Relaxed surfaces of ZrMoN (P4/nmm)

Miller indices refer to the conventional cell with roughly a = 3.2 Å, c = 7.8 Å. A slab's termination, or an adsorbate's site, needn't be the most stable one. Unless it was free, the lattice is the bulk crystal's, which may come from another functional.

A (001) slab (4 Mo, 4 N and 4 Zr atoms), relaxed in r2SCAN:
12
Lattice="3.2152 0 0 0 3.2152 0 0 0 28.52" pbc="T T F"
N 0.804 0.804 7.475
Zr 2.411 2.411 7.737
Mo 0.804 0.804 9.691
Mo 2.411 2.411 11.01
Zr 0.804 0.804 13.039
N 2.411 2.411 13.207
N 0.804 0.804 15.313
Zr 2.411 2.411 15.481
Mo 0.804 0.804 17.51
Mo 2.411 2.411 18.829
Zr 0.804 0.804 20.783
N 2.411 2.411 21.045
